Relaxed surfaces of AgZnPS4 (I-4)

Miller indices refer to the conventional cell with roughly a = 5.8 Å, c = 9.1 Å. A slab's termination, or an adsorbate's site, needn't be the most stable one. Unless it was free, the lattice is the bulk crystal's, which may come from another functional.

A (101) slab (3 Ag, 3 P, 12 S and 3 Zn atoms), relaxed in r2SCAN+rVV10 with the first 7 atoms held:
21
Lattice="5.7361 0 0 -2.868 5.4399 0 0 0 27.3621" pbc="T T F"
S -1.184 4.225 12.074
Ag 2.868 2.416 12.529
S 4.209 0.425 13.276
P 0 4.38 13.748
S 1.184 2.812 14.353
Zn 0 0.904 14.966
S -1.341 4.616 15.288
S 1.835 1.692 7.118
Ag 0.197 0.186 8.167
S -1.53 3.428 8.359
P 2.827 1.953 8.81
S 4.005 0.421 9.594
Zn -0.003 3.901 9.994
S 1.537 2.248 10.429
S 4.646 1.116 17.07
Ag -0.024 4.819 17.367
S 1.431 2.812 17.973
P 0.151 1.339 18.682
Zn 3.301 3.141 19.144
S -1.522 5.237 19.364
S 4.735 1.815 20.291

A (100) slab (4 Ag, 4 P, 16 S and 4 Zn atoms), relaxed in r2SCAN+rVV10:
28
Lattice="5.7361 0 0 0 9.2448 0 0 0 25.6857" pbc="T T F"
S 4.582 5.839 7.094
S 1.025 8.226 7.399
P 5.577 6.917 8.419
Ag 3.054 4.949 8.802
Zn 2.477 8.695 9.045
S 1.105 5.954 9.804
S 4.343 7.813 9.876
S 1.668 1.386 10.007
S 4.237 3.289 10.21
Ag 0.033 0.038 11.322
P 2.872 2.321 11.413
Zn 0.018 4.636 11.365
S 1.564 3.385 12.582
S 4.022 1.243 12.716
S 4.582 5.866 12.97
S 1.304 8.008 13.103
Zn 2.85 0.013 14.321
P 5.732 6.944 14.272
Ag 2.835 4.66 14.364
S 4.367 7.911 15.476
S 1.2 6.008 15.679
S 4.261 3.191 15.81
S 1.763 1.331 15.882
Zn 0.391 4.072 16.641
Ag 5.55 0.326 16.884
P 3.027 2.294 17.267
S 1.843 3.604 18.287
S 4.022 1.217 18.592

A (301) slab (6 Ag, 6 P, 24 S and 6 Zn atoms), relaxed in r2SCAN+rVV10 with the first 17 atoms held:
42
Lattice="5.7361 0 0 -2.868 14.1607 0 0 0 26.6449" pbc="T T F"
Zn 0 4.527 11.059
S -1.527 12.549 11.509
S 4.052 0.999 11.698
S 1.527 3.016 11.955
Ag 0 9.053 11.995
P 2.868 11.317 12.463
S 4.552 5.488 12.817
Zn 0 13.58 12.931
S 1.341 7.441 13.381
S -1.684 10.053 13.571
S 1.527 12.069 13.828
Ag 2.868 3.946 13.867
P 0 6.209 14.335
S 1.684 0.381 14.69
Zn 2.868 8.472 14.804
S 4.209 2.334 15.254
S 1.184 4.945 15.443
S -1.181 6.604 7.096
S 1.011 8.858 7.866
Ag 3.034 5.364 8.576
P -0.169 7.366 8.609
S 1.881 1.449 8.973
Zn 2.477 8.956 9.548
S 4.233 3.492 9.642
S 1.09 6.145 9.772
S -1.391 7.973 10.218
Ag 0.245 0.358 10.408
P 2.845 2.24 10.521
S 1.667 10.634 10.932
S -1.346 6.929 15.713
Ag 2.908 12.955 15.739
P 2.912 1.048 16.23
Zn 0.358 2.974 16.211
S 1.795 9.403 16.655
S -1.463 11.254 16.972
S 1.248 13.961 17.337
Ag -0.159 8.239 17.439
S 1.728 1.926 17.637
Zn 0.417 11.892 17.956
P 3.05 10.065 18.207
S -1.681 8.752 19.293
S 1.864 11.129 19.482

A (123) slab (6 Ag, 6 P, 24 S and 6 Zn atoms), relaxed in r2SCAN+rVV10 with the first 16 atoms held:
42
Lattice="6.1496 0 0 -2.6752 12.5441 0 0 0 27.3439" pbc="T T F"
S 3.138 11.788 11.68
Ag 0.799 1.482 11.813
S 0.364 10.185 12.173
S 3.458 7.98 12.258
P 1.199 12.059 12.306
Zn -1.876 10.092 12.799
S 0.51 5.739 13.115
S 3.138 3.919 13.651
Ag 4.274 6.157 13.785
S 0.364 2.316 14.144
S 3.458 0.111 14.229
P 1.199 4.19 14.278
Zn 4.274 2.223 14.771
S -2.165 10.414 15.086
S 0.463 8.594 15.623
Ag 1.599 10.833 15.756
S -0.159 4.114 7.023
S 2.456 2.358 7.634
S 5.844 0.781 8.141
P 0.484 2.684 8.241
Ag 3.841 4.369 8.228
Zn 3.853 1.268 9.036
S 3.257 8.87 9.019
S -0.33 7.091 9.69
S 0.096 3.249 10.229
S 3.033 5.544 10.203
Ag 1.102 9.037 10.169
P 3.867 7.452 10.27
Zn 0.79 5.388 10.758
S 3.157 1.065 11.179
S 0.781 4.753 16.236
Zn 1.665 6.818 16.153
S 3.903 6.935 16.18
P -1.483 8.867 16.288
S 4.119 2.581 17.077
S 0.434 0.65 17.192
Ag 1.724 2.685 17.307
Zn -0.973 11.56 18.004
S 1.258 11.658 18.139
S -1.7 9.4 18.221
P 4.833 1.023 18.302
S 4.991 1.6 20.126
